Relaxed point defects in Gd2Mo3O12 (P-421m)

Each is one defect in a periodic cell, named by the atoms that it adds and removes. Nearby atoms may have rearranged, and its site needn't be the most stable one. Unless it was free, the lattice is the bulk crystal's, which may come from another functional.

One interstitial Ne atom (Gd8Mo12NeO48), relaxed in r2SCAN with the lattice free:
69
Lattice="-7.4344 -7.4344 0 -7.4382 7.4382 -0.0003 22.3086 -0.0055 -10.6792" pbc="T T T"
Mo 14.853 -7.413 -10.676
Mo 11.14 -3.7 -10.677
Mo 18.565 -3.702 -10.676
Mo 14.852 0.012 -10.677
Ne 11.14 0.012 -9.802
O 12.542 -3.999 -9.652
O 9.739 -3.387 -9.654
O 7.727 -1.376 -9.654
O 15.151 -1.39 -9.652
O 7.116 1.427 -9.652
O 14.539 1.413 -9.654
O 12.528 3.424 -9.654
O 9.725 4.036 -9.652
Gd 8.812 -2.303 -7.883
Gd 6.021 2.345 -7.881
Gd 13.454 2.339 -7.883
Gd 8.807 5.13 -7.881
O 3.682 -2.021 -7.515
O 11.12 -2.026 -7.497
O 1.655 0.006 -7.516
O 5.738 0.035 -7.515
O 9.089 0.006 -7.499
O 13.177 0.031 -7.497
O 3.712 2.062 -7.516
O 11.146 2.063 -7.499
O 8.364 -4.647 -7.371
O 6.468 -2.751 -7.371
O 8.36 2.791 -7.359
O 6.467 4.684 -7.36
Mo 5.241 -1.524 -6.884
Mo 12.68 -1.528 -6.868
Mo 2.153 1.565 -6.884
Mo 9.587 1.565 -6.869
O 5.964 -5.152 -5.546
O 1.43 -2.246 -5.54
O 8.869 -2.246 -5.546
O 5.963 2.287 -5.54
O 2.241 -5.959 -5.121
O -2.281 -1.436 -5.12
O 5.151 -1.434 -5.136
O 2.243 1.474 -5.136
Mo -1.562 -5.239 -3.792
Mo 1.522 -2.155 -3.792
Mo -1.566 2.195 -3.798
Mo 1.522 5.283 -3.798
O -4.686 -0.925 -3.309
O 2.75 -0.927 -3.31
O -2.792 0.969 -3.309
O 4.644 0.967 -3.31
O -0.005 -5.739 -3.158
O -2.061 -3.682 -3.157
O 2.022 -3.712 -3.158
O -0.035 -1.656 -3.157
O -0.007 1.698 -3.167
O 2.019 3.724 -3.167
O -2.063 3.754 -3.167
O -0.037 5.78 -3.167
Gd -2.345 -1.372 -2.784
Gd -5.133 1.416 -2.786
Gd 2.301 1.416 -2.798
Gd -2.345 6.062 -2.798
O -4.047 -5.092 -1.029
O -3.438 -2.29 -1.014
O -8.852 -0.286 -1.029
O -1.428 -0.279 -1.014
O -6.05 0.323 -1.014
O 1.375 0.33 -1.029
O -4.04 2.333 -1.014
O -3.431 5.135 -1.029
